Relaxed structures from a DFT study of F on O's site in amorphous InGaZnO4 (cooled at 270 K/ps)

They can include metastable forms and reference structures, such as a clean host or a free molecule. Learned potentials proposed many of the starting structures, and made any amorphous part.

A periodic cell (FGa24In24O95Zn24, charge +1), relaxed in r2SCAN:
168
Lattice="12.8664 0 0 0 12.8664 0 0 0 12.8664" pbc="T T T"
In 1.016 0.544 0
O 0.57 6.283 0.05
Zn 2.384 5.614 0.111
O 3.914 6.796 0.154
O 6.693 6.907 0.406
F 9.863 6.575 0.675
Zn 9.689 10.707 0.652
O 11.693 4.268 0.915
Ga 3.317 8.823 0.905
Zn 8.935 2.991 1.043
Zn 10.679 0.584 1.129
Zn 7.871 8.262 1.132
O 3.892 10.679 1.107
O 5.076 1.174 1.197
O 8.146 11.677 1.231
Zn 3.816 12.583 1.211
In 3.555 2.683 1.441
Ga 0.285 3.228 1.426
O 5.225 4.069 1.419
O 12.491 1.422 1.488
O 2.017 4.176 1.454
In 0.233 10.032 1.515
O 7.828 1.565 1.729
O 2.303 0.976 1.763
Ga 10.702 5.419 1.943
Zn 5.148 6.33 1.886
O 1.734 8.614 1.902
O 11.017 9.929 2.071
Zn 6.182 2.294 2.313
O 4.486 8.313 2.266
O 9.213 4.43 2.372
O 10.188 0.17 2.945
Zn 7.93 12.655 2.88
O 8.237 8.495 2.988
In 4.882 10.282 3.041
O 0.412 11.593 3.045
O 11.155 6.715 3.122
O 3.722 5.816 3.223
In 0.803 0.889 3.255
Ga 2.185 4.617 3.318
Zn 11.333 11.551 3.299
O 0.536 3.331 3.402
O 6.602 6.25 3.375
Ga 7.827 4.841 3.513
O 5.993 11.953 3.456
In 10.226 8.666 3.575
O 3.463 3.198 3.728
O 1.23 6.137 3.713
In 2.708 7.747 3.657
O 6.613 3.424 3.774
Zn 4.964 4.598 4.116
Ga 6.955 7.908 4.233
O 3.144 10.11 4.288
Ga 12.493 6.657 4.433
Zn 1.672 11.232 4.581
O 8.049 0.607 4.675
O 5.712 9.157 4.655
O 10.641 10.503 4.744
O 2.182 0.424 4.834
In 10.099 1.183 4.802
O 12.261 1.202 4.828
O 0.116 8.416 4.822
Zn 3.573 1.791 5.119
Ga 12.451 3.29 5.074
O 10.557 3.185 5.151
O 8.361 5.008 5.226
Zn 7.13 2.282 5.254
In 6.263 12.183 5.507
O 12.274 5.194 5.611
O 10.549 8.008 5.575
O 5.481 1.281 5.714
O 3.076 7.709 5.702
O 5.55 4.903 5.968
O 7.588 7.563 5.967
Ga 11.763 9.599 5.991
O 7.695 10.848 6.132
O 0.389 11.385 6.124
Zn 9.481 11.361 6.127
In 4.132 9.47 6.156
O 0.925 2.784 6.343
In 0.747 0.645 6.431
Zn 1.368 7.893 6.43
Ga 9.469 4.058 6.453
Ga 7.091 5.83 6.515
O 9.897 0.363 6.813
O 8.211 2.722 6.835
Ga 9.501 7.341 6.894
O 4.738 11.467 6.881
O 3.596 2.589 6.962
Ga 4.538 4.258 7.325
O 0.097 9.13 7.344
O 10.783 10.628 7.41
Ga 12.278 5.388 7.463
O 8.752 5.67 7.48
In 7.301 9.437 7.518
In 5.317 1.462 7.819
Ga 1.947 3.265 7.846
O 0.756 6.669 7.805
O 5.393 8.832 7.763
O 2.712 9.912 7.787
Ga 1.02 10.742 7.812
Ga 8.677 1.294 7.926
O 10.784 4.05 7.857
O 2.958 4.845 7.949
O 11.026 6.725 8.058
O 1.923 12.484 8.082
Zn 11.177 12.454 8.126
O 7.116 0.364 8.19
O 8.966 8.472 8.205
O 12.384 1.178 8.257
O 6.135 6.082 8.279
Ga 3.688 11.628 8.477
O 5.589 3.408 8.62
O 0.364 4.182 8.623
Ga 11.831 2.886 8.872
Ga 5.268 7.553 9.015
In 12.274 8.139 9.021
Zn 9.767 10.192 9.102
O 4.536 0.278 9.264
In 1.978 5.973 9.349
Zn 1.116 0.628 9.528
O 9.455 1.659 9.542
O 2.128 2.295 9.5
Ga 6.538 4.727 9.474
In 9.71 5.717 9.451
O 7.781 10.357 9.506
O 3.572 7.299 9.59
O 0.692 10.35 9.653
Zn 6.895 12.046 9.723
In 2.551 9.107 9.844
O 8.242 4.318 9.855
O 10.689 11.896 9.904
O 3.652 10.798 10.181
O 0.97 7.64 10.322
O 10.996 9.192 10.272
O 11.536 3.011 10.676
O 5.959 8.117 10.662
O 11.292 6.113 10.849
Zn 7.781 8.872 10.815
Zn 8.471 2.717 10.923
O 8.731 7.054 10.864
O 0.027 0.256 11.029
In 10.829 0.852 10.997
O 1.878 4.86 11.106
O 5.698 5.26 11.066
Ga 2.286 3.068 11.153
In 12.204 10.93 11.213
In 4.777 0.809 11.28
O 6.642 1.971 11.458
O 6.3 12.212 11.522
In 12.493 4.645 11.717
In 10.51 7.892 11.846
Ga 5.374 6.917 11.905
Zn 2.778 11.04 11.943
O 3.895 2.758 11.997
O 2.447 8.966 12.114
O 3.037 0.087 12.154
Zn 8.076 5.865 12.203
Ga 0.856 7.902 12.173
O 0.932 2.724 12.429
In 5.899 3.657 12.403
O 9.514 1.515 12.537
O 8.029 4.042 12.575
O 12.274 8.962 12.592
O 8.886 9.127 12.599
O 10.961 11.967 12.709
O 0.928 11.268 12.825
In 7.513 0.363 12.861

A periodic cell (FGa24In24O95Zn24, charge +1), relaxed in HSE06:
168
Lattice="12.8664 0 0 0 12.8664 0 0 0 12.8664" pbc="T T T"
O 0.589 6.295 0.023
Zn 2.389 5.605 0.095
O 3.937 6.743 0.148
O 6.704 6.917 0.396
F 9.89 6.574 0.67
Zn 9.697 10.696 0.652
O 11.717 4.286 0.915
Ga 3.28 8.903 0.94
Zn 8.919 2.992 1.036
Zn 10.687 0.561 1.128
Zn 7.889 8.255 1.138
O 5.054 1.178 1.209
O 3.908 10.699 1.163
O 8.166 11.691 1.221
Zn 3.795 12.593 1.206
In 3.551 2.676 1.431
Ga 0.293 3.226 1.421
O 5.229 4.036 1.409
O 2.026 4.165 1.448
O 12.495 1.426 1.481
In 0.215 10.054 1.504
O 7.82 1.56 1.718
O 2.284 0.99 1.753
Ga 10.703 5.415 1.942
Zn 5.136 6.345 1.878
O 1.714 8.662 1.938
O 11.027 9.916 2.088
Zn 6.184 2.315 2.293
O 4.442 8.317 2.265
O 9.214 4.431 2.37
Zn 7.925 12.649 2.88
O 10.21 0.17 2.957
O 8.256 8.478 2.998
O 0.414 11.603 3.041
O 11.155 6.7 3.132
In 4.876 10.279 3.073
In 0.796 0.89 3.248
O 3.731 5.808 3.224
Ga 2.197 4.606 3.305
Zn 11.339 11.539 3.323
O 0.542 3.331 3.397
O 6.612 6.245 3.366
Ga 7.834 4.837 3.52
O 6.013 11.922 3.485
In 2.724 7.726 3.647
In 10.238 8.653 3.582
O 3.468 3.198 3.723
O 1.246 6.133 3.691
O 6.627 3.422 3.778
Zn 4.974 4.591 4.114
Ga 6.966 7.894 4.235
O 3.163 10.147 4.323
Ga 12.512 6.626 4.414
O 5.705 9.125 4.646
Zn 1.673 11.254 4.587
O 8.066 0.602 4.676
O 2.173 0.443 4.824
In 10.105 1.188 4.799
O 12.268 1.21 4.825
O 10.639 10.488 4.753
O 0.065 8.376 4.863
Zn 3.571 1.8 5.128
Ga 12.462 3.276 5.071
O 10.566 3.179 5.154
O 8.369 5.006 5.23
Zn 7.131 2.263 5.254
In 6.251 12.179 5.52
O 12.298 5.181 5.604
O 10.486 8.025 5.591
O 5.486 1.266 5.742
O 3.05 7.734 5.682
O 5.547 4.902 5.971
O 7.577 7.543 5.969
Ga 11.7 9.553 6.025
O 0.398 11.415 6.148
Zn 9.465 11.366 6.111
In 4.132 9.463 6.159
O 7.673 10.863 6.174
O 0.934 2.772 6.345
In 0.752 0.647 6.426
Zn 1.344 7.91 6.428
Ga 9.472 4.05 6.452
Ga 7.087 5.815 6.514
O 9.89 0.366 6.806
O 8.219 2.718 6.832
Ga 9.459 7.333 6.902
O 4.742 11.45 6.894
O 3.608 2.598 6.969
Ga 4.543 4.263 7.333
O 0.068 9.149 7.366
O 10.746 10.625 7.409
Ga 12.275 5.389 7.452
O 8.742 5.657 7.486
In 7.293 9.449 7.543
In 5.321 1.47 7.837
Ga 1.953 3.267 7.843
O 10.79 4.05 7.848
O 0.747 6.675 7.811
O 5.4 8.815 7.753
O 2.699 9.902 7.779
Ga 1.02 10.749 7.815
Ga 8.68 1.298 7.926
O 2.964 4.842 7.962
O 11.017 6.72 8.051
O 1.934 12.488 8.085
Zn 11.161 12.456 8.119
O 7.117 0.387 8.219
O 12.382 1.181 8.25
O 8.934 8.458 8.216
O 6.121 6.069 8.278
Ga 3.683 11.639 8.472
O 5.605 3.411 8.613
O 0.367 4.186 8.597
Ga 11.847 2.896 8.861
Ga 5.262 7.543 9.009
In 12.27 8.113 9.018
Zn 9.771 10.185 9.106
O 4.532 0.289 9.27
In 1.979 5.98 9.339
In 9.715 5.72 9.448
Zn 1.104 0.635 9.519
O 9.454 1.654 9.545
O 2.114 2.303 9.495
Ga 6.552 4.726 9.47
O 7.787 10.355 9.518
O 3.562 7.31 9.569
O 0.715 10.39 9.668
Zn 6.91 12.048 9.735
In 2.549 9.111 9.823
O 8.253 4.331 9.865
O 10.701 11.906 9.909
O 3.652 10.789 10.162
O 0.98 7.663 10.31
O 11.015 9.186 10.26
O 11.554 3.022 10.663
O 5.959 8.094 10.653
O 11.3 6.119 10.838
Zn 7.779 8.854 10.816
Zn 8.461 2.715 10.919
O 8.752 7.048 10.864
O 0.022 0.273 11.037
In 10.835 0.865 10.987
Ga 2.279 3.071 11.145
O 1.857 4.857 11.08
O 5.726 5.254 11.066
In 12.204 10.944 11.203
In 4.779 0.809 11.284
O 6.633 1.972 11.469
O 6.307 12.233 11.531
In 12.494 4.655 11.715
In 10.519 7.896 11.832
Ga 5.379 6.907 11.907
Zn 2.736 11.058 11.886
O 3.891 2.758 11.98
O 3.038 0.086 12.149
O 2.458 8.969 12.13
Zn 8.066 5.859 12.191
Ga 0.862 7.917 12.16
O 0.938 2.728 12.427
In 5.889 3.654 12.393
O 9.523 1.499 12.53
O 8.017 4.037 12.572
O 12.277 8.966 12.582
O 8.902 9.114 12.598
O 10.975 11.945 12.711
O 0.925 11.279 12.82
In 7.527 0.364 12.861
In 1.014 0.554 12.864

A periodic cell (FGa24In24O95Zn24, charge -1), relaxed in r2SCAN:
168
Lattice="12.8664 0 0 0 12.8664 0 0 0 12.8664" pbc="T T T"
In 1.021 0.513 0.021
Zn 2.379 5.591 0.138
O 0.568 6.272 0.07
O 3.944 6.66 0.161
O 6.677 6.919 0.338
F 9.896 6.527 0.605
Zn 9.68 10.7 0.667
O 11.689 4.233 0.906
Zn 7.563 8.586 0.908
Zn 8.933 3.031 1.023
Ga 3.191 8.947 1.016
O 3.928 10.685 1.121
Zn 10.646 0.561 1.156
O 5.081 1.161 1.188
O 8.182 11.758 1.2
Zn 3.839 12.57 1.301
In 3.546 2.665 1.447
Ga 0.278 3.202 1.437
O 5.228 4.017 1.41
O 12.478 1.4 1.492
O 1.997 4.154 1.474
In 0.101 10.054 1.518
O 7.827 1.608 1.717
O 2.297 0.954 1.795
Ga 10.73 5.424 1.939
Zn 5.112 6.44 1.931
O 1.586 8.652 1.91
O 10.927 9.937 2.08
Zn 6.183 2.34 2.287
O 4.261 8.262 2.343
O 9.21 4.458 2.352
O 6.955 9.19 2.522
Zn 7.865 12.68 2.87
O 10.188 0.159 2.976
In 5.109 10.167 3.031
O 11.212 6.707 3.079
O 0.368 11.594 3.066
In 0.766 0.87 3.271
Ga 2.168 4.623 3.339
O 3.7 5.793 3.251
O 6.664 6.361 3.322
Zn 11.263 11.488 3.342
O 0.516 3.301 3.414
Ga 7.817 4.915 3.479
O 5.941 12.036 3.451
In 9.873 8.574 3.558
O 3.448 3.174 3.727
In 2.579 7.783 3.717
O 6.606 3.479 3.757
O 1.186 6.114 3.782
Zn 4.948 4.596 4.102
Ga 7.091 8.107 4.077
O 3.204 10.105 4.26
Ga 12.416 6.723 4.496
Zn 1.719 11.209 4.527
O 8.029 0.667 4.652
O 2.175 0.415 4.834
In 10.076 1.182 4.82
O 0.318 8.432 4.816
O 10.65 10.413 4.791
O 12.242 1.187 4.859
O 5.808 9.246 4.877
Zn 3.571 1.775 5.114
Ga 12.446 3.297 5.092
Zn 7.119 2.331 5.24
O 10.554 3.186 5.164
O 8.345 4.989 5.207
In 6.244 12.195 5.489
O 12.276 5.182 5.646
O 10.82 7.838 5.557
O 5.487 1.31 5.728
O 3.13 7.697 5.738
O 7.659 7.588 5.898
Ga 11.9 9.567 5.908
O 5.545 4.931 5.954
O 0.438 11.333 6.088
In 4.129 9.502 6.158
O 7.737 10.995 6.225
Zn 9.563 11.317 6.17
In 0.741 0.615 6.427
O 0.92 2.763 6.35
Ga 9.46 4.065 6.451
Ga 7.106 5.881 6.453
Zn 1.435 7.836 6.488
O 9.893 0.372 6.833
O 8.208 2.728 6.837
Ga 9.613 7.325 6.831
O 4.711 11.537 6.896
O 3.579 2.588 6.954
Ga 4.524 4.253 7.288
O 0.14 9.093 7.347
In 7.299 9.356 7.319
O 8.783 5.697 7.439
O 10.904 10.656 7.436
Ga 12.283 5.371 7.488
In 5.306 1.454 7.83
O 0.769 6.643 7.847
O 5.392 8.899 7.804
O 2.728 9.925 7.82
Ga 1.017 10.721 7.808
Ga 8.678 1.309 7.936
Ga 1.935 3.255 7.852
O 10.764 4.043 7.88
O 2.957 4.833 7.967
O 9.042 8.542 8.04
O 11.051 6.708 8.104
O 1.89 12.473 8.087
Zn 11.183 12.471 8.155
O 7.112 0.422 8.283
O 12.385 1.18 8.268
O 6.178 6.133 8.25
Ga 3.678 11.637 8.495
O 5.59 3.423 8.575
O 0.352 4.154 8.635
Ga 11.798 2.871 8.891
Ga 5.273 7.577 9.001
In 12.29 8.146 9.034
Zn 9.769 10.188 9.041
O 4.463 0.317 9.28
Ga 6.539 4.745 9.424
In 9.709 5.696 9.439
In 1.992 5.961 9.384
O 7.789 10.309 9.426
Zn 1.109 0.629 9.534
O 9.511 1.695 9.531
O 2.123 2.288 9.505
O 3.573 7.304 9.576
O 0.681 10.327 9.655
Zn 6.944 11.986 9.715
O 8.236 4.292 9.784
In 2.551 9.109 9.874
O 10.661 11.905 9.928
O 10.978 9.191 10.248
O 3.641 10.806 10.209
O 0.978 7.636 10.358
O 11.555 3.003 10.704
O 5.937 8.11 10.662
Zn 7.772 8.851 10.719
O 8.719 7.046 10.817
Zn 8.474 2.734 10.906
O 11.279 6.102 10.857
O 0.034 0.238 11.036
In 10.838 0.849 11.027
O 5.656 5.235 10.994
O 1.848 4.834 11.121
Ga 2.278 3.045 11.164
In 12.187 10.922 11.206
In 4.778 0.793 11.297
O 6.643 1.982 11.455
O 6.319 12.213 11.502
In 12.484 4.649 11.734
In 10.481 7.897 11.825
Ga 5.343 6.876 11.878
O 3.896 2.751 11.989
Zn 2.803 11.039 11.984
O 3.045 0.081 12.192
Ga 0.851 7.904 12.219
O 2.463 8.935 12.156
Zn 8.096 5.923 12.261
O 0.951 2.68 12.449
In 5.89 3.686 12.376
O 9.518 1.537 12.539
O 8.034 4.069 12.529
O 8.862 9.175 12.5
O 12.241 8.957 12.568
O 10.97 11.974 12.715
In 7.512 0.409 12.841
O 0.925 11.241 12.83

A periodic cell (FGa24In24O95Zn24, charge -1), relaxed in HSE06:
168
Lattice="12.8664 0 0 0 12.8664 0 0 0 12.8664" pbc="T T T"
In 1.02 0.528 0.016
O 0.587 6.284 0.045
Zn 2.382 5.581 0.116
O 3.986 6.566 0.141
O 6.694 6.92 0.322
F 9.92 6.524 0.602
Zn 9.689 10.687 0.667
O 11.714 4.251 0.907
Zn 7.566 8.579 0.912
Zn 8.918 3.028 1.018
Ga 3.134 9.041 1.059
Zn 10.652 0.537 1.153
O 5.059 1.168 1.209
O 3.936 10.716 1.175
O 8.213 11.777 1.196
Zn 3.812 12.591 1.3
In 3.548 2.665 1.439
Ga 0.289 3.202 1.435
O 5.237 3.985 1.4
O 12.485 1.407 1.484
O 2.008 4.144 1.468
In 0.075 10.081 1.504
O 7.822 1.6 1.705
O 2.277 0.977 1.783
Ga 10.73 5.418 1.938
Zn 5.103 6.456 1.916
O 1.555 8.712 1.961
O 10.931 9.932 2.094
Zn 6.19 2.352 2.276
O 9.212 4.457 2.349
O 4.218 8.266 2.318
O 6.919 9.175 2.513
Zn 7.853 12.67 2.875
O 10.223 0.167 2.989
In 5.106 10.159 3.049
O 11.203 6.683 3.101
O 0.369 11.608 3.063
In 0.758 0.871 3.264
Ga 2.189 4.618 3.322
O 3.715 5.791 3.253
O 6.671 6.354 3.316
O 0.525 3.31 3.409
Zn 11.27 11.477 3.363
Ga 7.827 4.915 3.488
O 5.961 12.007 3.485
In 9.86 8.567 3.577
O 3.458 3.18 3.722
O 1.213 6.117 3.748
In 2.606 7.767 3.711
O 6.624 3.476 3.764
Zn 4.966 4.596 4.1
Ga 7.092 8.101 4.071
O 3.211 10.121 4.281
Ga 12.448 6.688 4.463
Zn 1.713 11.219 4.535
O 8.053 0.66 4.652
O 2.171 0.434 4.82
In 10.089 1.193 4.814
O 10.64 10.409 4.8
O 12.255 1.206 4.856
O 0.259 8.392 4.861
O 5.787 9.207 4.865
Zn 3.57 1.786 5.119
Ga 12.461 3.287 5.088
Zn 7.124 2.307 5.239
O 10.565 3.187 5.163
O 8.357 4.998 5.212
In 6.232 12.186 5.509
O 12.307 5.18 5.636
O 10.745 7.859 5.592
O 3.102 7.716 5.728
O 5.492 1.292 5.751
O 7.648 7.584 5.916
Ga 11.812 9.502 5.95
O 5.546 4.934 5.957
O 0.447 11.378 6.118
In 4.129 9.493 6.158
O 7.71 10.984 6.245
Zn 9.534 11.327 6.15
In 0.755 0.622 6.42
O 0.934 2.757 6.353
Ga 9.464 4.061 6.45
Ga 7.103 5.876 6.452
Zn 1.406 7.859 6.484
O 9.889 0.372 6.822
O 8.222 2.723 6.831
Ga 9.558 7.32 6.852
O 4.71 11.517 6.905
O 3.596 2.599 6.959
Ga 4.537 4.26 7.297
In 7.294 9.357 7.347
O 0.109 9.118 7.369
O 10.849 10.639 7.431
Ga 12.281 5.378 7.476
O 8.772 5.679 7.45
In 5.311 1.459 7.843
Ga 1.948 3.261 7.848
O 5.393 8.88 7.795
O 2.715 9.917 7.813
Ga 1.019 10.733 7.808
Ga 8.679 1.308 7.932
O 10.778 4.042 7.864
O 0.761 6.654 7.853
O 2.971 4.832 7.983
O 11.044 6.701 8.106
O 8.995 8.503 8.095
O 1.909 12.481 8.094
Zn 11.168 12.463 8.141
O 6.16 6.115 8.248
O 7.113 0.431 8.285
O 12.383 1.179 8.258
Ga 3.671 11.646 8.491
O 5.613 3.421 8.564
O 0.361 4.162 8.606
Ga 11.827 2.881 8.873
Ga 5.264 7.564 8.994
In 12.287 8.126 9.033
Zn 9.766 10.177 9.052
O 4.479 0.317 9.287
Ga 6.56 4.739 9.416
In 9.716 5.702 9.442
In 1.992 5.971 9.373
O 7.791 10.316 9.441
Zn 1.099 0.636 9.526
O 9.489 1.675 9.539
O 2.114 2.297 9.499
O 3.56 7.316 9.561
O 0.702 10.366 9.666
Zn 6.944 11.993 9.722
O 8.254 4.303 9.792
In 2.548 9.114 9.855
O 10.683 11.916 9.928
O 10.998 9.187 10.242
O 3.639 10.797 10.194
O 0.986 7.661 10.346
O 5.94 8.082 10.648
O 11.57 3.01 10.681
Zn 7.773 8.833 10.713
O 8.742 7.039 10.824
Zn 8.462 2.729 10.902
O 11.286 6.104 10.857
O 0.031 0.259 11.044
In 10.844 0.863 11.01
O 5.686 5.219 10.986
O 1.825 4.832 11.091
Ga 2.274 3.05 11.155
In 12.191 10.937 11.195
In 4.781 0.795 11.304
O 6.635 1.982 11.471
O 6.325 12.235 11.511
In 12.484 4.655 11.731
In 10.489 7.904 11.817
Ga 5.362 6.855 11.871
Zn 2.772 11.055 11.94
O 3.891 2.751 11.975
O 3.046 0.084 12.186
Ga 0.854 7.917 12.205
O 2.469 8.936 12.183
Zn 8.108 5.914 12.263
O 0.954 2.691 12.443
In 5.883 3.685 12.369
O 9.531 1.518 12.531
O 8.026 4.061 12.526
O 8.872 9.162 12.503
O 12.245 8.962 12.561
O 10.988 11.95 12.714
In 7.529 0.407 12.839
O 0.926 11.256 12.829
